Relaxed crystal structures

AlB6 (Pm-3m), relaxed in PBE:
{"group": "Pm-3m", "cell": {"a": 4.148}, "sites": [["Al", "1a", 0, 0, 0], ["B", "6f", 0.1995, 0.5, 0.5]]}

CaBe6 (Pm-3m), relaxed in PBE:
{"group": "Pm-3m", "cell": {"a": 4.897}, "sites": [["Ca", "1a", 0, 0, 0], ["Be", "6f", 0.1979, 0.5, 0.5]]}
